Relaxed point defects in K3SmSb2O6 (P-3m1)

Each is one defect in a periodic cell, named by the atoms that it adds and removes. Nearby atoms may have rearranged, and its site needn't be the most stable one. Unless it was free, the lattice is the bulk crystal's, which may come from another functional.

K in place of one O atom (K19O35Sb12Sm6, charge -1), loosely relaxed in r2SCAN:
72
Lattice="9.1782 5.299 0 0 10.5981 0 0 0 14.2555" pbc="T T T"
Sb 2.862 1.826 1.04
Sb 9.09 12.352 1.23
Sb 6.114 7.183 1.308
O 4.407 11.569 1.869
O 2.973 3.47 2.033
O 1.53 0.95 2.117
O 1.436 6.264 2.112
O 4.618 6.278 2.134
O 7.503 6.159 2.165
O 9.114 14.042 2.164
O 7.698 11.462 2.279
K 6.137 3.676 2.443
K 0.063 3.481 2.505
K 2.874 8.717 2.493
O 6.253 8.731 2.506
Sm 5.79 10.815 3.308
Sm 2.923 5.224 3.556
Sm 9.15 5.359 3.63
K 2.953 1.753 4.622
K 5.831 6.566 4.574
O 1.257 4.394 4.745
K 0.05 7.122 4.652
O 4.648 4.166 4.773
O 1.661 9.63 4.828
O 7.491 4.326 4.859
O 3.106 7.148 4.859
O 9.158 7.23 4.884
O 4.59 9.7 4.937
O 6.292 12.27 4.973
K 7.262 8.988 5.172
Sb 3.101 8.825 5.883
Sb 6.09 14.005 5.885
Sb 0.736 3.25 6.434
K 3.147 5.409 7.173
K 9.161 15.882 7.168
K 5.942 10.793 7.353
Sb 0.029 7.094 8.345
Sb 6.167 7.103 8.34
Sb 3.095 12.369 8.295
O 3.067 3.461 9.311
O 4.712 6.258 9.338
O 6.133 8.791 9.302
O 7.722 11.603 9.328
O 1.635 0.992 9.376
O 7.545 6.217 9.389
O 1.48 6.295 9.364
O 0.06 8.764 9.362
O 4.516 11.563 9.477
K 6.124 3.548 9.648
K 0.018 3.56 9.658
K 3.074 8.876 9.654
Sm 0.043 0.039 10.676
Sm 3.082 5.299 10.652
Sm 6.136 10.629 10.709
K 3.06 1.801 11.653
K 0.033 7.107 11.705
K 6.137 7.078 11.709
O 1.496 4.376 12.101
O 4.691 4.386 12.083
O 3.07 7.159 12.106
O 9.165 7.155 12.149
O 4.583 9.647 12.147
O 1.642 9.708 12.118
O 7.763 9.705 12.115
O 7.609 14.975 12.111
O 6.161 12.446 12.169
Sb 0.037 3.554 13.062
Sb 6.14 3.563 13.058
Sb 3.085 8.838 13.061
K 9.134 5.273 14.243
K 3.074 5.358 14.21
K 6.186 10.587 14.152

K in place of one O atom (K19O35Sb12Sm6, charge +2, atomic moments summing to 0.6 μB), loosely relaxed in r2SCAN:
72
Lattice="9.1782 5.299 0 0 10.5981 0 0 0 14.2555" pbc="T T T"
Sb 2.84 1.837 1.082
Sb 9.147 12.374 1.23
Sb 6.142 7.173 1.379
O 4.395 11.57 1.888
O 2.943 3.461 2.116
O 1.525 0.964 2.192
O 7.518 6.138 2.246
O 4.644 6.247 2.198
O 1.438 6.255 2.182
O 7.718 11.462 2.191
O 9.141 14.033 2.231
K 6.128 3.641 2.396
K 0.041 3.542 2.475
K 2.918 8.74 2.474
O 6.31 8.68 2.622
Sm 5.853 10.803 3.242
Sm 2.99 5.269 3.516
Sm 9.164 15.884 3.588
K 3.119 12.226 4.466
K 5.887 6.507 4.602
K 0.068 7.159 4.625
O 4.607 4.104 4.83
O 1.199 4.527 4.865
O 3.159 7.138 4.913
O 1.68 9.677 4.889
O 4.601 9.733 4.921
O 6.309 12.247 4.941
O 7.524 14.917 4.95
O 9.116 7.209 5.064
K 7.156 9.003 5.308
Sb 3.137 8.839 5.861
Sb 6.099 13.963 5.856
Sb 0.827 3.205 6.233
K 3.164 5.433 7.199
K 9.152 15.789 7.18
K 5.915 10.835 7.377
Sb 6.138 7.117 8.35
Sb 3.102 12.372 8.368
Sb 9.17 12.383 8.354
O 1.56 0.994 9.228
O 3.061 3.507 9.217
O 1.454 6.221 9.274
O 4.672 6.291 9.295
O 7.586 6.257 9.282
O 0.022 8.763 9.315
O 6.141 8.824 9.251
O 7.695 11.569 9.307
O 4.484 11.563 9.462
K 0.006 3.566 9.703
K 6.133 3.571 9.684
K 3.058 8.851 9.681
Sm 0.016 0.036 10.688
Sm 3.061 5.321 10.683
Sm 6.139 10.619 10.745
K 3.051 1.798 11.711
K 0.015 7.101 11.718
K 6.126 7.087 11.741
O 0.005 1.864 12.099
O 1.486 4.379 12.078
O 4.666 4.39 12.059
O 7.58 4.413 12.068
O 3.041 7.173 12.071
O 1.627 9.729 12.072
O 4.556 9.659 12.128
O 7.75 9.69 12.099
O 6.152 12.466 12.132
Sb 0.033 3.547 13.043
Sb 6.126 3.579 13.029
Sb 3.054 8.85 13.035
K 6.17 10.606 14.123
K 9.129 5.287 14.221
K 3.076 5.359 14.195

K in place of one Sb atom (K19O36Sb11Sm6, charge -2), relaxed in r2SCAN:
72
Lattice="9.1782 5.299 0 0 10.5981 0 0 0 14.2555" pbc="T T T"
K 0.001 0.065 0.037
K 3.003 5.266 0.037
K 6.174 10.567 0.038
Sb 2.989 1.806 1.172
Sb 0.001 6.984 1.173
Sb 6.189 7.106 1.173
O 4.647 6.213 1.876
O 0.006 8.766 1.876
O 4.531 11.513 1.877
O 3.119 3.444 2.191
O 7.544 6.174 2.188
O 1.483 6.274 2.189
O 6.062 8.743 2.193
O 1.635 11.477 2.193
O 7.696 11.577 2.192
K 6.119 3.533 2.494
K 3.059 8.832 2.495
K 9.176 8.833 3.136
Sm 3.123 5.335 3.597
Sm -0.001 10.525 3.596
Sm 6.056 10.636 3.597
K 2.845 1.889 4.613
K 0.002 6.817 4.614
K 6.336 7.193 4.614
O 4.923 4.684 4.918
O 3.451 7.22 4.914
O 1.467 9.298 4.918
O 4.259 9.977 4.915
O 5.72 12.521 4.914
O 7.712 14.592 4.913
O 1.759 4.545 5.018
O 9.175 6.802 5.018
O 7.42 9.851 5.019
Sb 6.12 3.533 5.868
Sb 3.06 8.831 5.869
K 9.177 8.832 6.476
K 3.195 5.378 7.028
K -0.001 10.441 7.028
K 5.986 10.676 7.027
Sb 3.056 1.769 8.335
Sb 0.001 7.059 8.336
Sb 6.125 7.069 8.336
O 1.585 0.946 9.29
O 3.032 3.454 9.29
O 1.451 6.194 9.285
O 7.601 6.246 9.284
O 6.153 8.754 9.29
O 7.734 11.491 9.292
O 4.698 6.244 9.357
O 0.001 8.707 9.357
O 4.486 11.542 9.352
K 6.119 3.533 9.633
K 3.06 8.832 9.633
K 9.176 8.833 9.749
Sm 0.001 0.002 10.68
Sm 3.059 5.298 10.681
Sm 6.121 10.597 10.681
K 3.054 1.77 11.737
K 0.001 7.058 11.738
K 6.126 7.069 11.738
O -0.001 1.868 12.049
O 4.653 4.344 12.047
O 1.442 4.366 12.048
O 7.553 4.397 12.043
O 3.028 7.158 12.044
O 4.522 9.644 12.042
O 1.623 9.695 12.046
O 6.147 12.458 12.042
O 7.734 9.665 12.055
Sb 6.119 3.533 13.022
Sb 3.06 8.832 13.022
Sb 0.001 3.533 13.051

K in place of one Sb atom (K19O36Sb11Sm6, charge -1, atomic moments summing to 0.8 μB), loosely relaxed in r2SCAN:
72
Lattice="9.1782 5.299 0 0 10.5981 0 0 0 14.2555" pbc="T T T"
K 0 0.038 0.017
K 3.026 5.279 0.017
K 6.155 10.577 0.014
Sb 3.009 1.795 1.184
Sb 6.168 7.098 1.176
Sb 9.176 12.306 1.176
O 4.651 6.223 1.968
O 0.002 8.758 1.968
O 4.529 11.512 1.971
O 3.107 3.444 2.187
O 7.549 6.185 2.172
O 1.476 6.261 2.173
O 6.089 8.743 2.19
O 1.628 11.49 2.188
O 7.709 11.557 2.189
K 6.117 3.533 2.495
K 3.058 8.833 2.496
K 0.03 3.516 2.997
Sm 6.066 10.63 3.549
Sm 3.107 5.339 3.566
Sm 9.166 15.837 3.565
K 2.882 1.867 4.609
K 0.014 6.901 4.603
K 6.266 7.142 4.603
O 4.813 4.566 4.927
O 3.32 7.204 4.922
O 1.517 9.457 4.927
O 4.373 9.879 4.927
O 5.857 12.472 4.925
O 7.662 14.71 4.921
O 1.663 4.544 4.991
O 9.126 6.887 4.992
O 7.524 9.795 4.993
Sb 3.067 8.844 5.882
Sb 6.112 14.119 5.881
K 0.047 3.508 6.587
K 3.154 5.369 7.049
K 9.165 15.778 7.049
K 6.028 10.652 7.057
Sb 3.057 1.768 8.332
Sb 0.001 7.063 8.332
Sb 6.121 7.067 8.331
O 1.579 0.948 9.274
O 3.027 3.459 9.274
O 1.451 6.191 9.272
O 4.688 6.24 9.336
O 7.602 6.248 9.271
O -0.001 8.717 9.336
O 6.156 8.757 9.273
O 4.494 11.537 9.331
O 7.733 11.486 9.274
K 6.118 3.533 9.634
K 3.059 8.832 9.634
K 0 3.533 9.788
Sm 0 0.003 10.68
Sm 3.057 5.298 10.681
Sm 6.123 10.596 10.681
K 3.056 1.768 11.733
K 0.001 7.06 11.732
K 6.124 7.068 11.731
O 4.652 4.347 12.046
O 7.556 4.395 12.043
O 3.032 7.156 12.044
O 4.524 9.649 12.042
O 1.62 9.694 12.045
O 6.144 12.454 12.043
O -0.001 1.864 12.064
O 1.445 4.367 12.064
O 7.732 9.666 12.069
Sb 6.119 3.532 13.016
Sb 3.06 8.832 13.015
Sb 0.001 3.532 13.061

Sm in place of one O atom (K18O35Sb12Sm7, charge +1), loosely relaxed in r2SCAN:
72
Lattice="9.1782 5.299 0 0 10.5981 0 0 0 14.2555" pbc="T T T"
Sb 3.009 1.942 1.157
Sb 6.09 7.125 1.181
Sb 9.039 12.24 1.394
O 1.674 11.455 2.024
O 9.059 14.083 1.991
O 1.597 6.433 2.085
O 7.606 6.351 2.088
O 6.084 8.837 2.137
O 4.573 11.775 2.065
O 4.722 6.228 2.224
O 2.84 3.506 2.286
K 3.107 8.918 2.33
K 6.142 3.733 2.467
K 9.172 8.857 2.511
O 8.047 11.468 2.949
Sm 5.898 10.681 3.406
Sm 0.016 0.178 3.452
Sm 3.093 5.378 3.581
K 0.802 7.851 4.197
K 6.193 7.159 4.628
K 2.998 1.859 4.661
O 9.167 7.283 4.706
O 1.884 9.964 4.846
O 7.601 14.963 4.774
O 4.649 4.217 4.858
O 3.235 7.295 4.891
O 1.137 4.859 5.033
O 4.737 9.703 4.987
O 6.279 12.338 5.17
Sm 8.371 11.332 5.408
Sb 6.19 3.599 5.877
Sb 3.199 8.966 5.909
Sb 0.192 3.363 6.172
K 0.044 10.484 7.123
K 3.017 5.257 7.195
K 5.974 10.43 7.389
Sb 6.064 6.976 8.35
Sb 9.081 12.135 8.376
Sb 3.038 12.252 8.351
O 7.54 6.1 9.229
O 9.144 13.908 9.203
O 3.03 3.332 9.32
O 1.43 6.14 9.34
O 4.62 6.103 9.294
O 1.557 11.407 9.269
O 6.079 8.618 9.382
O 4.443 11.39 9.388
O 7.602 11.538 9.493
K 2.961 8.693 9.645
K 9.149 8.697 9.671
K 6.075 13.999 9.664
Sm 9.124 15.756 10.614
Sm 3.014 5.18 10.694
Sm 6.048 10.492 10.759
K 6.073 6.947 11.7
K 2.995 12.261 11.695
K 9.11 12.252 11.733
O 9.121 7.043 12.021
O 1.528 9.544 12.037
O 7.528 14.845 12.037
O 1.402 4.284 12.105
O 4.614 4.312 12.115
O 3.021 7.043 12.083
O 4.445 9.585 12.163
O 7.657 9.571 12.162
O 6.003 12.349 12.168
Sb 2.961 8.72 13.031
Sb 9.139 8.691 13.037
Sb 6.075 14.066 13.049
K 6.035 10.536 14.136
K 9.141 15.842 14.138
K 3.018 5.291 14.206

Sm in place of one O atom (K18O35Sb12Sm7, charge +3), loosely relaxed in r2SCAN:
72
Lattice="9.1782 5.299 0 0 10.5981 0 0 0 14.2555" pbc="T T T"
Sb 2.928 1.959 1.115
Sb 6.092 7.095 1.196
Sb 8.992 12.136 1.578
O 1.625 11.445 2.007
O 4.525 11.817 1.986
O 6.091 8.842 2.095
O 4.691 6.242 2.241
O 7.575 6.314 2.17
O 1.56 6.412 2.23
O 8.989 13.959 2.197
O 2.79 3.497 2.286
K 3.004 8.81 2.284
K 6.112 3.757 2.43
K 9.169 8.705 2.428
O 8.075 11.227 3.181
Sm 5.784 10.69 3.273
Sm 0.026 0.082 3.443
Sm 3.111 5.351 3.585
K 0.701 7.774 4.538
K 3.026 1.838 4.595
K 6.197 7.03 4.635
O 0.06 1.928 4.716
O 1.999 9.892 4.746
O 4.695 4.183 4.826
O 7.669 14.9 4.894
O 3.235 7.234 4.957
O 4.945 9.595 4.98
O 6.302 12.278 5.138
O 1.069 4.8 5.154
Sm 8.203 10.985 5.411
Sb 3.315 8.956 5.856
Sb 6.183 14.127 5.891
Sb 0.334 3.16 6.203
K 3.126 5.265 7.2
K 0.024 10.515 7.182
K 5.792 10.525 7.44
Sb 6.067 7.021 8.344
Sb 9.135 12.308 8.335
Sb 3.043 12.308 8.361
O 1.428 6.164 9.211
O 7.575 6.193 9.215
O 7.649 11.433 9.184
O 9.131 14.005 9.206
O 2.991 3.408 9.278
O 4.645 6.129 9.302
O 6.04 8.681 9.342
O 1.547 11.468 9.25
O 4.442 11.485 9.431
K 6.04 3.498 9.658
K 3.008 8.785 9.668
K 9.138 8.752 9.698
Sm 3.019 5.232 10.685
Sm 9.131 5.275 10.661
Sm 6.073 10.536 10.727
K 6.065 7.004 11.692
K 2.999 12.327 11.692
K 9.128 12.311 11.722
O 2.987 7.1 12.046
O 1.535 9.616 12.044
O 7.521 14.935 12.026
O 4.598 4.317 12.082
O 1.4 4.36 12.091
O 9.138 7.105 12.059
O 4.47 9.623 12.094
O 7.683 9.639 12.11
O 6.115 12.403 12.086
Sb 2.988 8.778 12.995
Sb 9.143 8.775 13.033
Sb 6.083 14.101 13.009
K 6.028 10.563 14.061
K 9.115 15.819 14.141
K 3.013 5.333 14.182

Sm in place of one O atom (K18O35Sb12Sm7, charge +5), loosely relaxed in r2SCAN:
72
Lattice="9.1782 5.299 0 0 10.5981 0 0 0 14.2555" pbc="T T T"
Sb 2.929 1.909 1.067
Sb 6.285 6.955 1.198
Sb 9.033 12.049 1.668
O 4.549 11.758 1.861
O 6.059 8.735 1.968
O 4.811 6.104 2.139
O 1.648 11.445 2.055
O 2.883 3.449 2.241
K 3.011 8.615 2.192
O 1.578 6.257 2.337
O 9.119 13.861 2.332
O 7.704 6.282 2.362
K 6.213 3.599 2.451
K 0.13 3.331 2.557
Sm 5.774 10.561 3.128
O 8.036 11.104 3.163
Sm 3.287 5.294 3.493
Sm 0.182 10.506 3.496
K 3.217 12.392 4.428
O 2.48 9.778 4.564
K 6.281 6.745 4.656
O 4.757 4.149 4.849
K 0.794 7.516 4.777
O 3.516 7.134 4.95
O 7.745 14.799 4.949
O 6.207 12.207 4.954
O 0.356 1.68 5.06
O 5.6 9.423 5.122
O 0.908 4.504 5.283
Sm 7.792 10.61 5.446
Sb 3.699 8.872 5.781
Sb 6.228 13.975 5.861
Sb 0.664 2.955 6.424
K 3.209 5.375 7.163
K 8.843 5.208 7.286
O 8.212 11.585 7.298
K 5.643 10.882 7.528
Sb 0.43 7.406 8.188
Sb 5.987 7.218 8.391
Sb 2.832 1.848 8.454
O 1.403 0.827 9.188
O 2.695 3.576 9.226
O 4.496 6.374 9.309
O 7.437 6.377 9.34
O 5.959 8.944 9.3
O 8.651 13.92 9.338
O 1.104 6.169 9.469
O 4.317 11.742 9.467
K 5.931 3.699 9.666
K 3.033 8.917 9.722
K 9.003 8.913 9.751
Sm 8.961 5.31 10.721
Sm 2.89 5.367 10.742
Sm 5.838 10.584 10.898
K 2.806 1.887 11.78
K 5.985 7.04 11.77
K 9.024 12.4 11.77
O 4.474 4.296 12.021
O 1.406 9.588 11.976
O 7.571 9.671 12.019
O 6.178 12.504 12.001
O 7.366 4.544 12.133
O 3.048 7.196 12.093
O 9.137 7.173 12.065
O 1.308 4.457 12.162
O 4.295 9.824 12.197
Sb 5.962 3.555 13.008
Sb 9.026 8.844 13.037
Sb 2.83 8.852 13.039
K 6.09 10.627 14.097
K 2.985 5.325 14.204
K 9.107 15.849 14.185

Sm in place of one O atom (K18O35Sb12Sm7, charge -1), loosely relaxed in r2SCAN:
72
Lattice="9.1782 5.299 0 0 10.5981 0 0 0 14.2555" pbc="T T T"
Sb 6.247 7.256 1.118
Sb 3.107 1.947 1.151
Sb 9.117 12.204 1.371
O 9.015 14.055 1.939
O 4.883 6.235 2.011
O 7.74 6.418 2.005
O 1.75 6.567 1.956
O 4.737 11.86 2.014
O 1.799 11.464 2.064
O 2.92 3.557 2.196
O 6.148 8.896 2.193
K 6.226 3.794 2.401
K 3.215 9.001 2.356
K 0.128 3.544 2.644
O 8.228 11.363 2.945
Sm 0.065 0.192 3.474
Sm 3.241 5.48 3.489
Sm 6.006 10.797 3.454
K 0.796 7.872 4.176
K 6.22 7.086 4.583
O 9.116 7.197 4.737
O 3.464 7.493 4.654
K 2.709 2.098 4.782
O 4.755 4.145 4.774
O 1.517 5.193 4.783
O 7.645 15.007 4.754
O 1.847 10.011 4.876
O 4.648 10.023 4.958
O 6.639 12.328 5.138
Sm 8.774 11.059 5.465
Sb 6.285 14.143 5.833
Sb 3.23 9.018 5.856
Sb 8.673 8.286 6.511
K 0.039 10.376 7.134
K 2.894 5.176 7.183
K 5.936 10.519 7.346
Sb 5.981 6.919 8.324
Sb 8.995 12.095 8.398
Sb 2.924 12.237 8.379
O 9.093 13.868 9.25
O 7.351 5.978 9.348
O 1.493 11.364 9.342
O 2.973 3.299 9.379
O 1.291 6.05 9.415
O 4.48 6.166 9.384
O 6.03 8.588 9.361
O 4.35 11.366 9.387
K 2.896 8.639 9.618
O 7.495 11.604 9.562
K 9.087 8.68 9.719
K 6.002 14.006 9.669
Sm 9.032 15.722 10.622
Sm 2.948 5.173 10.707
Sm 5.979 10.447 10.718
K 5.993 6.93 11.668
K 2.929 12.22 11.714
K 9.052 12.23 11.754
O 4.61 4.331 12.1
O 2.907 7.029 12.125
O 9.036 7.017 12.054
O 1.498 9.565 12.053
O 7.639 9.588 12.141
O 7.526 14.745 12.101
O 1.392 4.212 12.18
O 4.419 9.523 12.167
O 5.884 12.311 12.179
Sb 2.912 8.716 13.054
Sb 9.075 8.672 13.066
Sb 6.014 14.021 13.062
K 6.036 10.524 14.132
K 3.063 5.288 14.199
K 9.159 15.829 14.158

Sm in place of one O atom (K18O35Sb12Sm7, charge -3), loosely relaxed in r2SCAN:
72
Lattice="9.1782 5.299 0 0 10.5981 0 0 0 14.2555" pbc="T T T"
Sb 9.168 12.46 1.013
Sb 3.003 1.924 1.125
Sb 6.194 7.364 1.128
O 7.506 6.201 1.922
O 4.644 6.521 1.883
O 0.184 8.892 1.87
O 1.402 6.259 1.986
O 4.41 11.499 1.959
O 7.617 11.836 2.002
O 1.51 1.234 2.137
O 3.268 3.584 2.069
K 6.103 3.806 2.275
O 6.347 8.882 2.347
K 3.053 9.05 2.447
K 0.033 3.704 2.671
Sm 9.086 5.438 3.442
Sm 3.181 5.5 3.424
Sm 6.026 10.856 3.488
K 0.211 7.554 4.147
O 7.567 14.773 4.597
K 2.587 2.043 4.707
O 1.653 4.592 4.66
K 6.104 7.119 4.671
O 8.865 7.199 4.702
O 3.214 7.426 4.681
O 4.749 4.662 4.82
O 1.61 9.859 4.769
O 4.503 9.948 4.908
O 7.535 11.092 5.038
Sb 6.004 13.826 5.431
Sb 3.022 8.996 5.81
Sm 0.147 5.264 6.004
Sb 8.847 7.767 6.722
K 8.878 15.17 7.018
K 3.378 5.2 7.128
K 6.01 10.537 7.268
Sb 6.063 7.011 8.375
Sb 2.965 12.294 8.397
Sb 9.075 12.119 8.545
O 3.134 3.384 9.376
O 7.344 5.988 9.435
O 4.532 6.293 9.446
O 0.047 8.628 9.378
O 6.184 8.67 9.421
O 4.374 11.346 9.396
O 1.557 0.945 9.495
K 6.034 3.487 9.638
O 1.373 6.145 9.626
K 2.934 8.705 9.639
O 7.489 11.805 9.684
K 9.164 8.775 9.818
Sm 9.093 15.808 10.646
Sm 3.043 5.234 10.756
Sm 6.023 10.542 10.756
K 6.043 7.031 11.722
K 2.994 12.283 11.74
K 9.137 12.359 11.791
O 8.964 7.11 12.107
O 1.598 9.717 12.106
O 7.624 14.754 12.143
O 1.495 4.172 12.201
O 4.726 4.489 12.168
O 2.92 7.107 12.182
O 4.516 9.534 12.216
O 7.749 9.764 12.181
O 5.815 12.393 12.216
Sb 2.973 8.799 13.108
Sb 9.119 8.764 13.115
Sb 6.085 14.087 13.098
K 3.041 5.333 14.219
K 9.176 5.371 14.162
K 6.101 10.638 14.24

Sm in place of one O atom (K18O35Sb12Sm7, charge +2, atomic moments summing to 0.6 μB), loosely relaxed in r2SCAN:
72
Lattice="9.1782 5.299 0 0 10.5981 0 0 0 14.2555" pbc="T T T"
Sb 2.972 1.942 1.145
Sb 6.093 7.099 1.185
Sb 9.042 12.214 1.438
O 1.65 11.455 2.038
O 4.55 11.787 2.037
O 7.592 6.336 2.136
O 1.593 6.436 2.143
O 6.072 8.829 2.106
O 9.047 14.047 2.059
O 4.711 6.226 2.23
O 2.821 3.5 2.285
K 3.073 8.866 2.315
K 6.136 3.732 2.459
K 9.176 8.781 2.481
O 8.057 11.387 2.99
Sm 5.851 10.666 3.345
Sm 0.013 0.135 3.458
Sm 3.102 5.361 3.58
K 0.768 7.821 4.306
K 3.043 1.829 4.636
K 6.202 7.13 4.632
O 4.674 4.203 4.846
O 9.16 7.244 4.75
O 7.642 14.902 4.832
O 3.213 7.262 4.943
O 1.898 9.937 4.851
O 1.128 4.803 5.037
O 4.78 9.668 4.981
O 6.286 12.304 5.149
Sm 8.308 11.162 5.335
Sb 3.236 8.963 5.903
Sb 6.185 14.152 5.885
Sb 0.322 3.26 6.185
K 0.037 10.525 7.136
K 3.086 5.256 7.201
K 5.913 10.478 7.414
Sb 6.056 7.006 8.351
Sb 9.088 12.212 8.377
Sb 3.05 12.279 8.354
O 7.563 6.169 9.215
O 9.127 13.97 9.159
O 3.007 3.369 9.301
O 4.635 6.106 9.304
O 1.425 6.157 9.283
O 1.559 11.433 9.253
O 6.037 8.652 9.373
O 4.451 11.442 9.415
O 7.635 11.48 9.409
K 9.136 8.726 9.69
K 2.993 8.75 9.666
K 6.053 14.046 9.664
Sm 9.125 15.817 10.625
Sm 3.013 5.202 10.693
Sm 6.048 10.509 10.764
K 6.068 6.975 11.7
K 2.989 12.3 11.697
K 9.11 12.274 11.743
O 9.143 7.068 12.031
O 1.518 9.562 12.024
O 7.516 14.901 12.018
O 1.392 4.326 12.101
O 4.597 4.302 12.101
O 3.009 7.067 12.068
O 7.656 9.581 12.149
O 6.068 12.375 12.141
O 4.441 9.614 12.153
Sb 2.955 8.743 13.019
Sb 9.141 8.721 13.037
Sb 6.081 14.09 13.03
K 6.035 10.552 14.112
K 9.132 15.83 14.139
K 3.018 5.304 14.197

Sm in place of one O atom (K18O35Sb12Sm7, charge +4, atomic moments summing to 0.6 μB), loosely relaxed in r2SCAN:
72
Lattice="9.1782 5.299 0 0 10.5981 0 0 0 14.2555" pbc="T T T"
Sb 2.899 1.927 1.08
Sb 6.201 6.947 1.213
Sb 9.021 12.09 1.612
O 4.514 11.746 1.85
O 6.018 8.726 2.003
O 1.616 11.419 2.012
O 4.746 6.099 2.183
K 2.993 8.632 2.227
O 2.843 3.432 2.3
O 1.558 6.291 2.301
O 7.648 6.264 2.329
O 9.086 13.888 2.314
K 0.073 3.352 2.516
K 6.172 3.607 2.483
Sm 5.739 10.582 3.145
O 7.976 11.142 3.065
Sm 0.145 10.55 3.493
Sm 3.189 5.294 3.556
K 3.191 12.383 4.514
O 2.409 9.788 4.595
K 6.26 6.792 4.67
K 0.763 7.573 4.757
O 0.291 1.788 4.917
O 4.735 4.184 4.871
O 6.182 12.248 4.919
O 3.471 7.154 4.974
O 7.733 14.833 4.967
O 0.899 4.69 5.089
O 5.51 9.456 5.117
Sm 7.835 10.67 5.392
Sb 3.648 8.895 5.813
Sb 6.215 13.993 5.869
Sb 0.627 3.114 6.269
K 3.227 5.318 7.182
O 8.254 11.725 7.2
K 8.939 5.297 7.261
K 5.722 10.846 7.555
Sb 0.499 7.423 8.179
Sb 2.95 1.775 8.438
Sb 5.99 7.187 8.4
O 1.465 0.849 9.249
O 2.81 3.501 9.268
O 7.437 6.329 9.346
O 4.494 6.361 9.329
O 5.992 8.9 9.338
O 8.71 13.931 9.325
O 1.084 6.11 9.437
O 4.386 11.659 9.557
K 5.954 3.658 9.681
K 9.064 8.831 9.724
K 3.072 8.934 9.742
Sm 2.9 5.313 10.721
Sm 9.005 5.301 10.706
Sm 5.848 10.547 10.939
K 2.829 1.862 11.759
K 5.992 7 11.77
K 9.046 12.372 11.757
O 4.504 4.29 12.033
O 1.43 9.571 11.995
O 7.615 9.652 12.042
O 7.399 4.506 12.125
O 9.151 7.143 12.08
O 3.021 7.152 12.091
O 6.207 12.468 12.068
O 1.34 4.421 12.168
O 4.334 9.741 12.258
Sb 5.989 3.547 13.026
Sb 9.058 8.815 13.047
Sb 2.83 8.797 13.06
K 6.119 10.601 14.133
K 2.989 5.308 14.22
K 9.086 15.832 14.189

Sm in place of one O atom (K18O35Sb12Sm7, charge -2, atomic moments summing to 0.4 μB), loosely relaxed in r2SCAN:
72
Lattice="9.1782 5.299 0 0 10.5981 0 0 0 14.2555" pbc="T T T"
K 6.077 10.667 0.008
Sb 3.004 1.936 1.14
Sb 6.205 7.364 1.134
Sb 9.163 12.521 1.056
O 4.622 6.562 1.868
O 0.161 8.933 1.949
O 7.485 6.226 2.015
O 1.397 6.306 2.019
O 4.422 11.581 2.044
O 7.623 11.864 2.041
O 1.513 1.225 2.143
O 3.199 3.625 2.054
K 6.106 3.806 2.292
O 6.319 8.918 2.309
K 3.054 9.071 2.45
K 0.073 3.786 2.638
Sm 3.187 5.537 3.41
Sm 9.103 5.483 3.49
Sm 6.07 10.854 3.499
K 0.219 7.486 4.234
K 2.69 2.054 4.645
O 1.71 4.637 4.743
K 6.126 7.193 4.669
O 3.21 7.438 4.712
O 8.898 7.399 4.659
O 7.622 14.784 4.668
O 4.786 4.661 4.759
O 1.619 9.866 4.792
O 4.535 9.961 4.936
O 7.639 10.835 5.041
Sb 6.026 13.874 5.459
Sb 3.05 9.024 5.815
Sm 0.158 4.97 6.108
Sb 8.974 7.453 6.722
K 8.895 14.993 7.023
K 3.433 5.224 7.079
K 5.974 10.574 7.273
Sb 6.048 7.024 8.375
Sb 2.986 12.283 8.384
Sb 9.037 12.191 8.52
O 3.158 3.384 9.333
O 1.27 5.915 9.405
O 7.341 5.997 9.414
O 4.503 6.321 9.422
O 0.108 8.605 9.414
O 6.195 8.68 9.413
O 4.374 11.339 9.423
O 1.545 0.974 9.478
K 2.981 8.774 9.648
O 7.524 11.704 9.648
K 6.009 14.063 9.651
K 9.096 8.753 9.791
Sm 3.003 5.228 10.701
Sm 9.092 15.844 10.667
Sm 6.004 10.524 10.79
K 6.03 7.016 11.727
K 2.984 12.308 11.743
K 9.112 12.324 11.791
O 4.682 4.485 12.117
O 2.815 7.124 12.082
O 8.944 7.124 12.093
O 1.581 9.764 12.119
O 7.591 14.781 12.111
O 1.461 4.199 12.153
O 4.491 9.505 12.206
O 7.721 9.767 12.21
O 5.831 12.409 12.188
Sb 6.053 3.513 13.07
Sb 2.933 8.777 13.082
Sb 9.118 8.773 13.106
K 3.009 5.366 14.188
K 9.15 5.394 14.196
